Relaxed structures from a DFT study of Al substituting for Si at the coincidence interface of Si-terminated CoSi2(111) with Si-terminated 3C-SiC(111)

They can include metastable forms and reference structures, such as a clean host or a free molecule. Learned potentials proposed many of the starting structures, and made any amorphous part.

A periodic cell (AlC52Co36Si123), relaxed in r2SCAN with the first 53 atoms held:
212
Lattice="11.2757 0 0 -5.6379 9.765 0 0 0 22.6216" pbc="T T T"
Co 0.56 2.131 0.224
Co 3.724 2.077 0.18
Co 7.621 2.184 0.18
Co 5.58 5.506 0.18
Co -4.067 8.218 0.224
Co 3.518 9.182 0.224
Co -1.726 5.23 0.847
Co 1.977 5.653 0.847
Co -0.24 8.648 0.847
Si 2.005 0.775 1.145
Si 9.608 1.346 1.145
Si 5.312 7.645 1.145
Si 5.624 1.184 1.162
Si 0.259 4.25 1.183
Si 3.857 4.306 1.162
Si 7.444 4.276 1.162
Si -2.081 7.419 1.183
Si 1.834 7.861 1.183
Si 0.004 0 19.827
Si 6.062 1.487 19.945
Si 0.769 2.977 19.949
Si 3.901 3.776 19.945
Si 6.963 4.503 19.945
Si -3.438 7.615 19.949
Si 2.681 8.939 19.949
Si 2.999 0.852 20.002
Si 9.044 2.169 20.002
Si -1.332 5.279 19.962
Si 1.738 5.97 19.962
Si 4.882 6.745 20.002
Si -0.395 8.283 19.962
C -0.994 3.494 20.524
C 2.13 4.197 20.493
C -3.062 5.826 20.493
C 3.115 7.154 20.524
C -2.11 8.883 20.524
C 0.944 9.508 20.493
C 9.593 0.386 20.564
C 1.181 1.268 20.564
C 4.352 2.074 20.629
C 7.309 2.729 20.629
C 5.264 4.963 20.629
C 0.004 6.51 20.604
C 6.151 8.112 20.564
Si 5.642 3.255 22.177
Si 0.004 0 22.281
Si 2.08 3.745 22.298
Si -3.429 6.095 22.298
Si 1.361 9.69 22.298
Si -1.45 3.329 22.35
Si 3.486 6.842 22.35
Si -2.024 9.36 22.35
Si 0.004 6.51 22.529
Si 0.158 2.139 2.625
Si 3.751 2.143 2.61
Si 7.55 2.173 2.61
Si 5.625 5.448 2.611
Si -3.857 8.561 2.625
Si 3.711 8.828 2.626
Si 1.873 5.365 2.995
Si -1.922 5.462 2.995
Si 0.059 8.701 2.995
Co 1.939 0.97 3.404
Co 5.671 1.125 3.435
Co 9.472 1.19 3.404
Co 3.783 4.294 3.436
Co 7.471 4.344 3.436
Co 5.515 7.604 3.404
Co -0.036 4.3 3.458
Co -1.89 7.648 3.457
Co 1.935 7.579 3.456
Si 5.641 3.254 4.249
Si 0.004 0 4.269
Si 3.792 0.029 4.32
Si 7.591 0.06 4.258
Si 1.9 3.163 4.258
Si 9.358 3.266 4.32
Si 0.003 6.509 4.316
Si 3.772 6.469 4.319
Si 7.433 6.541 4.258
Si 1.875 1.052 5.759
Si 5.634 1.074 5.768
Si 9.434 1.094 5.76
Si 0.014 4.331 5.779
Si 7.536 4.338 5.769
Si 3.758 4.354 5.769
Si -1.887 7.591 5.778
Si 1.886 7.608 5.779
Si 5.618 7.619 5.76
Co 1.881 3.256 6.547
Co 5.643 3.255 6.516
Co -3.75 6.513 6.546
Co 1.885 9.761 6.546
Co 0.005 0 6.584
Co -1.838 3.262 6.593
Co 0.005 6.51 6.57
Co 3.739 6.539 6.593
Co -1.887 9.73 6.593
Si 3.77 2.157 7.239
Si 7.533 2.179 7.239
Si 5.63 5.428 7.238
Si 0.039 2.155 7.42
Si -1.869 5.422 7.366
Si 1.886 5.431 7.366
Si -3.782 8.659 7.42
Si 0.001 8.677 7.366
Si 3.761 8.716 7.419
Si 7.457 0.01 8.828
Si 1.923 3.308 8.829
Si 5.642 3.256 8.791
Si 7.546 6.45 8.829
Si 0.004 6.511 8.82
Si -1.779 3.247 8.861
Si 3.722 6.598 8.861
Si -1.93 9.687 8.861
Al 0.004 0.001 8.993
Co 3.761 2.132 9.453
Co 7.556 2.189 9.453
Co 5.609 5.447 9.452
Co -1.796 5.379 9.779
Co 1.885 5.518 9.779
Co -0.075 8.636 9.778
Co 0.191 2.243 9.908
Co -3.784 8.482 9.909
Co 3.606 8.807 9.909
Si 5.676 1.131 10.157
Si 3.785 4.288 10.157
Si 7.465 4.347 10.158
Si 0.084 4.378 10.214
Si -1.881 7.509 10.213
Si 1.812 7.645 10.213
Si 2.041 0.975 10.296
Si 9.418 1.277 10.297
Si 5.469 7.515 10.296
Si 0.765 2.948 12.332
Si -1.359 5.292 12.28
Si 1.741 5.939 12.28
Si -3.462 7.633 12.332
Si -0.37 8.3 12.281
Si 2.709 8.951 12.332
Si 3.013 0.8 12.466
Si 6.066 1.492 12.455
Si 9.082 2.207 12.466
Si 3.902 3.77 12.455
Si 6.957 4.506 12.455
Si 4.829 6.76 12.466
Si 0.004 0.001 12.64
C 0.004 6.511 12.929
C -0.928 3.517 13.013
C 2.126 4.201 12.994
C -3.058 5.828 12.994
C 3.063 7.201 13.013
C -2.123 8.815 13.013
C 0.943 9.504 12.994
C 9.555 0.47 13.111
C 1.272 1.259 13.111
C 4.333 2.023 13.069
C 7.364 2.739 13.068
C 5.228 5.006 13.068
C 6.097 8.038 13.111
Si 0.004 6.511 14.849
Si -0.889 3.52 14.907
Si 2.147 4.249 14.905
Si -3.027 5.786 14.904
Si 3.04 7.232 14.907
Si -2.139 8.779 14.907
Si 0.891 9.498 14.905
Si 9.538 0.483 14.991
Si 1.292 1.268 14.991
Si 4.336 2.012 14.956
Si 7.372 2.747 14.956
Si 5.217 5.009 14.956
Si 6.095 8.017 14.99
C 4.788 0.255 15.546
C 8.667 4.017 15.546
C 0.42 4.765 15.516
C 3.47 5.496 15.546
C -1.716 7.022 15.516
C 1.307 7.744 15.516
C 7.803 0.987 15.566
C -0.455 1.768 15.556
C 2.596 2.519 15.566
C 5.642 3.256 15.568
C 6.526 6.262 15.566
C 4.34 8.484 15.555
C -3.874 9.279 15.555
Si 4.766 0.255 17.45
Si -0.459 1.762 17.434
Si 5.642 3.256 17.449
Si 8.679 3.997 17.45
Si 0.421 4.766 17.422
Si 3.481 5.515 17.45
Si -1.716 7.022 17.421
Si 1.306 7.744 17.421
Si 4.348 8.484 17.434
Si -3.877 9.286 17.434
Si 7.798 0.969 17.457
Si 2.583 2.531 17.457
Si 6.544 6.266 17.457
C 0.004 0 17.976
C 0.827 3.014 18.049
C -3.436 7.546 18.049
C 2.62 8.972 18.049
C 3.026 0.797 18.083
C 6.059 1.5 18.063
C 9.079 2.219 18.083
C 3.913 3.772 18.063
C 6.953 4.495 18.063
C -1.303 5.269 18.058
C 1.732 6 18.058
C 4.821 6.75 18.083
C -0.418 8.262 18.058

A periodic cell (AlC52Co36Si123), relaxed in r2SCAN with the first 53 atoms held:
212
Lattice="11.2757 0 0 -5.6379 9.765 0 0 0 22.6216" pbc="T T T"
Co 0.56 2.131 0.224
Co 3.724 2.077 0.18
Co 7.621 2.184 0.18
Co 5.58 5.506 0.18
Co -4.067 8.218 0.224
Co 3.518 9.182 0.224
Co -1.726 5.23 0.847
Co 1.977 5.653 0.847
Co -0.24 8.648 0.847
Si 2.005 0.775 1.145
Si 9.608 1.346 1.145
Si 5.312 7.645 1.145
Si 5.624 1.184 1.162
Si 0.259 4.25 1.183
Si 3.857 4.306 1.162
Si 7.444 4.276 1.162
Si -2.081 7.419 1.183
Si 1.834 7.861 1.183
Si 0.004 0 19.827
Si 6.062 1.487 19.945
Si 0.769 2.977 19.949
Si 3.901 3.776 19.945
Si 6.963 4.503 19.945
Si -3.438 7.615 19.949
Si 2.681 8.939 19.949
Si 2.999 0.852 20.002
Si 9.044 2.169 20.002
Si -1.332 5.279 19.962
Si 1.738 5.97 19.962
Si 4.882 6.745 20.002
Si -0.395 8.283 19.962
C -0.994 3.494 20.524
C 2.13 4.197 20.493
C -3.062 5.826 20.493
C 3.115 7.154 20.524
C -2.11 8.883 20.524
C 0.944 9.508 20.493
C 9.593 0.386 20.564
C 1.181 1.268 20.564
C 4.352 2.074 20.629
C 7.309 2.729 20.629
C 5.264 4.963 20.629
C 0.004 6.51 20.604
C 6.151 8.112 20.564
Si 5.642 3.255 22.177
Si 0.004 0 22.281
Si 2.08 3.745 22.298
Si -3.429 6.095 22.298
Si 1.361 9.69 22.298
Si -1.45 3.329 22.35
Si 3.486 6.842 22.35
Si -2.024 9.36 22.35
Si 0.004 6.51 22.529
Si 0.155 2.128 2.62
Si 3.744 2.132 2.61
Si 7.548 2.164 2.613
Si 5.619 5.444 2.612
Si -3.867 8.548 2.619
Si 3.706 8.822 2.625
Si -1.939 5.449 2.993
Si 1.86 5.351 2.992
Si 0.05 8.685 2.996
Co 1.93 0.95 3.4
Co 5.665 1.111 3.433
Co 9.472 1.18 3.411
Co -0.053 4.29 3.45
Co 3.776 4.287 3.429
Co 7.458 4.332 3.441
Co 5.506 7.599 3.41
Co -1.9 7.633 3.456
Co 1.929 7.566 3.451
Si 1.891 3.146 4.236
Si 5.628 3.241 4.25
Si 3.784 0.015 4.318
Si 7.585 0.047 4.256
Si 9.347 3.256 4.325
Si -0.007 6.495 4.314
Si 3.764 6.455 4.319
Si 7.422 6.53 4.258
Si 5.636 9.753 4.294
Si 1.865 1.028 5.752
Si 5.62 1.06 5.769
Si 9.427 1.077 5.765
Si 0.002 4.316 5.772
Si 3.742 4.332 5.767
Si 7.523 4.321 5.772
Si -1.896 7.573 5.775
Si 1.874 7.586 5.776
Si 5.605 7.605 5.765
Co 1.863 3.222 6.49
Co 5.629 3.237 6.517
Co 7.513 6.498 6.546
Co 1.877 9.742 6.542
Co -1.851 3.243 6.6
Co -0.008 6.495 6.569
Co 3.728 6.521 6.591
Co -1.898 9.71 6.589
Co 5.632 9.745 6.652
Si 7.517 2.161 7.234
Si 5.617 5.408 7.236
Si 3.752 2.14 7.264
Si 0.024 2.143 7.411
Si -1.877 5.405 7.366
Si 1.869 5.401 7.365
Si -3.784 8.639 7.413
Si -0.009 8.657 7.366
Si 3.744 8.688 7.415
Al 1.904 3.246 8.841
Si 5.627 3.24 8.794
Si 7.542 6.427 8.825
Si 0 6.491 8.824
Si 1.812 9.757 8.821
Si -1.788 3.226 8.872
Si 3.705 6.56 8.859
Si -1.931 9.662 8.853
Si 5.63 9.74 8.961
Co 7.545 2.174 9.45
Co 5.604 5.431 9.45
Co 3.803 2.071 9.503
Co -1.797 5.362 9.778
Co 1.865 5.527 9.801
Co -0.081 8.619 9.787
Co -3.836 8.497 9.854
Co 3.651 8.81 9.861
Co 0.127 2.111 9.976
Si 5.701 1.105 10.175
Si 0.07 4.32 10.219
Si 3.784 4.264 10.167
Si 7.46 4.331 10.159
Si -1.914 7.504 10.209
Si 1.828 7.654 10.215
Si 2.034 0.951 10.296
Si 9.37 1.242 10.308
Si 5.458 7.499 10.277
Si -1.355 5.296 12.277
Si 1.742 5.947 12.275
Si -3.458 7.639 12.338
Si -0.367 8.304 12.275
Si 2.711 8.962 12.349
Si 0.769 2.951 12.353
Si 3.019 0.811 12.472
Si 6.072 1.499 12.467
Si 9.079 2.211 12.474
Si 3.911 3.78 12.46
Si 6.957 4.512 12.458
Si 4.834 6.774 12.463
Si 0.008 0.046 12.591
C 0.005 6.516 12.928
C -0.928 3.522 13.018
C 2.13 4.21 12.995
C -3.055 5.833 12.993
C 3.067 7.21 13.011
C -2.119 8.822 13.01
C 0.945 9.508 12.999
C 9.556 0.48 13.118
C 1.288 1.276 13.131
C 4.34 2.031 13.074
C 7.365 2.748 13.076
C 5.233 5.02 13.072
C 6.098 8.066 13.09
Si 0.005 6.516 14.848
Si -0.888 3.525 14.912
Si 2.15 4.255 14.907
Si -3.025 5.792 14.905
Si 3.043 7.24 14.906
Si -2.137 8.785 14.906
Si 0.894 9.503 14.909
Si 9.541 0.489 14.991
Si 1.298 1.276 14.998
Si 4.338 2.019 14.961
Si 7.374 2.753 14.961
Si 5.221 5.019 14.957
Si 6.096 8.032 14.976
C 4.79 0.26 15.547
C 8.669 4.023 15.549
C 0.423 4.771 15.517
C 3.472 5.503 15.546
C -1.714 7.028 15.515
C 1.309 7.748 15.516
C 7.805 0.992 15.57
C -0.453 1.774 15.559
C 2.601 2.528 15.574
C 5.644 3.264 15.57
C 6.528 6.274 15.561
C 4.344 8.491 15.553
C -3.871 9.286 15.555
Si -0.458 1.765 17.436
Si 0.422 4.769 17.422
Si -1.715 7.025 17.421
Si 1.308 7.747 17.422
Si 4.35 8.487 17.433
Si -3.876 9.289 17.434
Si 4.766 0.258 17.451
Si 7.799 0.973 17.458
Si 2.586 2.536 17.46
Si 5.643 3.26 17.451
Si 8.68 4.001 17.451
Si 3.482 5.519 17.45
Si 6.545 6.273 17.454
C 0.005 0.003 17.976
C -3.434 7.549 18.049
C 2.622 8.974 18.049
C 3.026 0.8 18.083
C 6.06 1.503 18.064
C 9.079 2.222 18.084
C 0.828 3.017 18.05
C 3.914 3.776 18.065
C 6.954 4.5 18.062
C -1.302 5.273 18.059
C 1.733 6.002 18.058
C 4.822 6.754 18.082
C -0.417 8.265 18.058

A periodic cell (AlC52Co36Si123), relaxed in r2SCAN with the first 53 atoms held:
212
Lattice="11.2757 0 0 -5.6379 9.765 0 0 0 22.6216" pbc="T T T"
Co 0.56 2.131 0.224
Co 3.724 2.077 0.18
Co 7.621 2.184 0.18
Co 5.58 5.506 0.18
Co -4.067 8.218 0.224
Co 3.518 9.182 0.224
Co -1.726 5.23 0.847
Co 1.977 5.653 0.847
Co -0.24 8.648 0.847
Si 2.005 0.775 1.145
Si 9.608 1.346 1.145
Si 5.312 7.645 1.145
Si 5.624 1.184 1.162
Si 0.259 4.25 1.183
Si 3.857 4.306 1.162
Si 7.444 4.276 1.162
Si -2.081 7.419 1.183
Si 1.834 7.861 1.183
Si 0.004 0 19.827
Si 6.062 1.487 19.945
Si 0.769 2.977 19.949
Si 3.901 3.776 19.945
Si 6.963 4.503 19.945
Si -3.438 7.615 19.949
Si 2.681 8.939 19.949
Si 2.999 0.852 20.002
Si 9.044 2.169 20.002
Si -1.332 5.279 19.962
Si 1.738 5.97 19.962
Si 4.882 6.745 20.002
Si -0.395 8.283 19.962
C -0.994 3.494 20.524
C 2.13 4.197 20.493
C -3.062 5.826 20.493
C 3.115 7.154 20.524
C -2.11 8.883 20.524
C 0.944 9.508 20.493
C 9.593 0.386 20.564
C 1.181 1.268 20.564
C 4.352 2.074 20.629
C 7.309 2.729 20.629
C 5.264 4.963 20.629
C 0.004 6.51 20.604
C 6.151 8.112 20.564
Si 5.642 3.255 22.177
Si 0.004 0 22.281
Si 2.08 3.745 22.298
Si -3.429 6.095 22.298
Si 1.361 9.69 22.298
Si -1.45 3.329 22.35
Si 3.486 6.842 22.35
Si -2.024 9.36 22.35
Si 0.004 6.51 22.529
Si 0.152 2.143 2.622
Si 3.747 2.145 2.612
Si 7.553 2.176 2.609
Si 5.62 5.454 2.613
Si -3.862 8.562 2.624
Si 3.709 8.832 2.625
Si 1.867 5.369 2.995
Si -1.931 5.458 2.994
Si 0.056 8.706 2.993
Co 1.925 0.973 3.401
Co 5.674 1.132 3.426
Co 9.473 1.192 3.41
Co 3.777 4.299 3.437
Co 7.463 4.346 3.439
Co -1.892 7.644 3.446
Co 5.512 7.613 3.411
Co -0.042 4.303 3.455
Co 1.931 7.583 3.456
Si -0.002 0.005 4.293
Si 3.791 0.036 4.285
Si 7.587 0.065 4.258
Si 1.893 3.166 4.258
Si 5.634 3.256 4.253
Si 9.352 3.27 4.322
Si -0.002 6.511 4.314
Si 3.768 6.474 4.32
Si 7.428 6.544 4.258
Si 1.864 1.061 5.756
Si 5.626 1.084 5.759
Si 9.428 1.1 5.764
Si 0.006 4.338 5.776
Si 7.526 4.343 5.771
Si 3.751 4.356 5.773
Si -1.89 7.592 5.768
Si 1.876 7.613 5.777
Si 5.612 7.63 5.767
Co 7.519 0.001 6.545
Co 1.871 3.261 6.547
Co 5.633 3.26 6.523
Co -3.76 6.519 6.547
Co -1.895 9.74 6.518
Co -1.846 3.267 6.594
Co 0 6.511 6.568
Co 3.733 6.549 6.594
Co -0.006 0.01 6.651
Si 7.523 2.184 7.239
Si 5.624 5.434 7.238
Si 3.759 2.149 7.267
Si 0.03 2.172 7.419
Si -1.875 5.432 7.365
Si 1.876 5.438 7.366
Si -3.778 8.668 7.399
Si -0.014 8.682 7.361
Si 3.746 8.723 7.418
Si 7.441 0.016 8.828
Si 1.916 3.326 8.828
Si 5.637 3.277 8.798
Si -3.728 6.473 8.831
Si -0.004 6.521 8.822
Si -1.797 3.264 8.859
Si 3.715 6.605 8.856
Al -1.913 9.712 8.85
Si 0.005 0.016 8.967
Co 3.752 2.211 9.5
Co 7.543 2.194 9.454
Co 5.611 5.477 9.456
Co -1.802 5.393 9.775
Co 1.876 5.535 9.789
Co -0.042 8.61 9.809
Co 0.173 2.204 9.869
Co -3.871 8.523 9.924
Co 3.657 8.848 9.877
Si 5.662 1.135 10.162
Si 3.78 4.339 10.167
Si 0.077 4.366 10.21
Si 7.459 4.359 10.157
Si -1.915 7.536 10.217
Si 1.854 7.665 10.221
Si 2.028 1.003 10.303
Si 9.413 1.291 10.288
Si 5.441 7.535 10.307
Si 0.768 2.942 12.339
Si -1.355 5.291 12.279
Si 1.739 5.934 12.276
Si -3.463 7.625 12.343
Si -0.362 8.295 12.274
Si 2.71 8.952 12.345
Si 3.009 0.801 12.471
Si 6.069 1.489 12.456
Si 9.087 2.201 12.468
Si 3.903 3.766 12.457
Si 6.96 4.501 12.457
Si 4.83 6.755 12.477
Si -5.621 9.751 12.624
C 0.006 6.507 12.931
C -0.925 3.513 13.011
C 2.127 4.196 12.994
C -3.054 5.821 12.997
C 3.062 7.198 13.014
C -2.121 8.813 13.009
C 0.946 9.502 12.999
C 9.565 0.464 13.109
C 1.272 1.255 13.12
C 4.335 2.02 13.07
C 7.368 2.735 13.069
C 5.231 5 13.072
C 6.1 8.025 13.125
Si 0.005 6.508 14.849
Si -0.887 3.517 14.908
Si 2.148 4.245 14.906
Si -3.025 5.782 14.908
Si 3.04 7.23 14.909
Si -2.138 8.777 14.906
Si 0.893 9.496 14.908
Si 9.543 0.479 14.989
Si 1.292 1.264 14.994
Si 4.337 2.009 14.958
Si 7.375 2.743 14.957
Si 5.22 5.005 14.959
Si 6.096 8.011 14.997
C 4.789 0.252 15.546
C 8.67 4.013 15.547
C 0.422 4.763 15.517
C 3.471 5.493 15.546
C -1.714 7.02 15.516
C 1.307 7.742 15.517
C 7.806 0.984 15.567
C -0.454 1.766 15.557
C 2.598 2.516 15.568
C 5.644 3.252 15.569
C 6.528 6.256 15.571
C 4.341 8.481 15.557
C -3.872 9.276 15.558
Si -0.459 1.761 17.435
Si 0.422 4.764 17.422
Si -1.715 7.02 17.422
Si 1.307 7.743 17.422
Si 4.348 8.482 17.435
Si -3.876 9.284 17.435
Si 4.766 0.253 17.45
Si 7.8 0.968 17.457
Si 2.584 2.53 17.457
Si 5.643 3.253 17.45
Si 8.68 3.995 17.451
Si 3.482 5.513 17.45
Si 6.545 6.263 17.459
C 0.828 3.013 18.05
C -3.435 7.544 18.05
C 2.621 8.97 18.05
C -5.633 9.764 17.976
C 3.026 0.796 18.083
C 6.06 1.498 18.063
C 9.08 2.218 18.084
C 3.914 3.771 18.063
C 6.955 4.492 18.064
C -1.302 5.268 18.058
C 1.733 5.998 18.058
C 4.822 6.749 18.083
C -0.417 8.261 18.058

A periodic cell (AlC52Co36Si123), relaxed in r2SCAN with the first 53 atoms held:
212
Lattice="11.2757 0 0 -5.6379 9.765 0 0 0 22.6216" pbc="T T T"
Co 0.56 2.131 0.224
Co 3.724 2.077 0.18
Co 7.621 2.184 0.18
Co 5.58 5.506 0.18
Co -4.067 8.218 0.224
Co 3.518 9.182 0.224
Co -1.726 5.23 0.847
Co 1.977 5.653 0.847
Co -0.24 8.648 0.847
Si 2.005 0.775 1.145
Si 9.608 1.346 1.145
Si 5.312 7.645 1.145
Si 5.624 1.184 1.162
Si 0.259 4.25 1.183
Si 3.857 4.306 1.162
Si 7.444 4.276 1.162
Si -2.081 7.419 1.183
Si 1.834 7.861 1.183
Si 0.004 0 19.827
Si 6.062 1.487 19.945
Si 0.769 2.977 19.949
Si 3.901 3.776 19.945
Si 6.963 4.503 19.945
Si -3.438 7.615 19.949
Si 2.681 8.939 19.949
Si 2.999 0.852 20.002
Si 9.044 2.169 20.002
Si -1.332 5.279 19.962
Si 1.738 5.97 19.962
Si 4.882 6.745 20.002
Si -0.395 8.283 19.962
C -0.994 3.494 20.524
C 2.13 4.197 20.493
C -3.062 5.826 20.493
C 3.115 7.154 20.524
C -2.11 8.883 20.524
C 0.944 9.508 20.493
C 9.593 0.386 20.564
C 1.181 1.268 20.564
C 4.352 2.074 20.629
C 7.309 2.729 20.629
C 5.264 4.963 20.629
C 0.004 6.51 20.604
C 6.151 8.112 20.564
Si 5.642 3.255 22.177
Si 0.004 0 22.281
Si 2.08 3.745 22.298
Si -3.429 6.095 22.298
Si 1.361 9.69 22.298
Si -1.45 3.329 22.35
Si 3.486 6.842 22.35
Si -2.024 9.36 22.35
Si 0.004 6.51 22.529
Si 0.162 2.134 2.618
Si 3.749 2.14 2.613
Si 7.553 2.173 2.614
Si 5.623 5.451 2.614
Si -3.864 8.56 2.619
Si 3.714 8.833 2.62
Si 1.871 5.361 2.992
Si -1.926 5.465 2.992
Si 0.062 8.702 2.992
Co 1.934 0.965 3.41
Co 5.672 1.124 3.437
Co 9.479 1.189 3.41
Co -0.041 4.293 3.444
Co 3.781 4.294 3.438
Co 7.471 4.347 3.438
Co 1.942 7.579 3.443
Co 5.513 7.611 3.41
Co -1.893 7.656 3.443
Si 5.641 3.255 4.249
Si 0.003 0 4.297
Si 3.793 0.03 4.321
Si 7.595 0.058 4.258
Si 1.895 3.161 4.258
Si 9.357 3.267 4.321
Si 0.003 6.509 4.286
Si 3.771 6.469 4.32
Si 7.433 6.545 4.257
Si 1.871 1.05 5.764
Si 5.634 1.073 5.771
Si 9.437 1.093 5.765
Si 0.014 4.335 5.766
Si 7.538 4.339 5.772
Si 3.756 4.356 5.772
Si -1.885 7.589 5.764
Si 1.882 7.607 5.765
Si 5.617 7.623 5.765
Co 1.88 3.252 6.547
Co 5.643 3.255 6.518
Co -3.755 6.517 6.546
Co 0.004 6.51 6.503
Co 1.889 9.763 6.546
Co -1.835 3.258 6.593
Co 3.741 6.543 6.592
Co -1.892 9.73 6.593
Co 0.005 0 6.658
Si 3.768 2.156 7.238
Si 7.534 2.18 7.238
Si 5.629 5.43 7.237
Si 0.039 2.165 7.42
Si -1.863 5.426 7.362
Si 1.878 5.434 7.362
Si -3.775 8.654 7.42
Si 0.001 8.67 7.362
Si 3.752 8.712 7.419
Si 7.448 0.011 8.831
Si 1.928 3.316 8.832
Si 5.642 3.257 8.789
Si 7.55 6.443 8.831
Al 0.004 6.511 8.817
Si -1.779 3.256 8.86
Si 3.714 6.594 8.86
Si -1.923 9.683 8.86
Si 0.004 0.001 8.969
Co 3.762 2.126 9.456
Co 7.561 2.193 9.456
Co 5.603 5.45 9.455
Co -1.824 5.355 9.822
Co 1.919 5.506 9.822
Co -0.082 8.672 9.821
Co 0.19 2.182 9.876
Co -3.837 8.514 9.878
Co 3.66 8.837 9.877
Si 5.683 1.149 10.169
Si 0.09 4.348 10.217
Si 3.798 4.274 10.169
Si 7.446 4.344 10.17
Si -1.91 7.518 10.216
Si 1.834 7.666 10.216
Si 2.04 0.968 10.292
Si 9.425 1.28 10.292
Si 5.462 7.52 10.291
Si 0.768 2.951 12.345
Si -1.365 5.292 12.274
Si 1.744 5.935 12.274
Si -3.461 7.629 12.344
Si -0.367 8.306 12.274
Si 2.704 8.952 12.345
Si 3.013 0.799 12.469
Si 6.069 1.496 12.465
Si 9.084 2.207 12.469
Si 3.903 3.766 12.465
Si 6.953 4.506 12.465
Si 4.829 6.761 12.469
Si 0.004 0.001 12.635
C 0.004 6.511 12.924
C -0.927 3.516 13.015
C 2.129 4.199 13.002
C -3.061 5.827 13.002
C 3.063 7.202 13.015
C -2.124 8.815 13.015
C 0.944 9.507 13.002
C 9.555 0.47 13.114
C 1.273 1.26 13.114
C 4.333 2.02 13.075
C 7.367 2.741 13.075
C 5.225 5.007 13.074
C 6.098 8.037 13.114
Si 0.004 6.511 14.844
Si -0.888 3.52 14.909
Si 2.147 4.248 14.91
Si -3.028 5.786 14.91
Si 3.04 7.233 14.909
Si -2.14 8.779 14.909
Si 0.892 9.498 14.91
Si 9.539 0.483 14.993
Si 1.292 1.267 14.993
Si 4.335 2.01 14.961
Si 7.373 2.747 14.961
Si 5.216 5.01 14.961
Si 6.095 8.017 14.993
C 4.788 0.254 15.549
C 8.669 4.017 15.549
C 0.42 4.766 15.517
C 3.469 5.496 15.549
C -1.715 7.022 15.516
C 1.306 7.744 15.516
C 7.803 0.987 15.57
C -0.455 1.768 15.557
C 2.597 2.518 15.57
C 5.642 3.256 15.57
C 6.526 6.262 15.57
C 4.341 8.485 15.557
C -3.874 9.279 15.557
Si -0.459 1.762 17.436
Si 0.421 4.766 17.422
Si -1.715 7.022 17.422
Si 1.306 7.744 17.422
Si 4.348 8.484 17.436
Si -3.877 9.286 17.436
Si 4.765 0.254 17.452
Si 7.798 0.969 17.459
Si 2.583 2.531 17.459
Si 5.642 3.256 17.451
Si 8.68 3.997 17.452
Si 3.481 5.515 17.452
Si 6.543 6.266 17.459
C 0.004 0 17.977
C 0.827 3.014 18.05
C -3.436 7.546 18.05
C 2.62 8.972 18.05
C 3.026 0.797 18.084
C 6.059 1.5 18.064
C 9.079 2.219 18.084
C 3.913 3.772 18.064
C 6.954 4.495 18.064
C -1.303 5.27 18.059
C 1.732 6 18.059
C 4.821 6.75 18.084
C -0.417 8.262 18.059
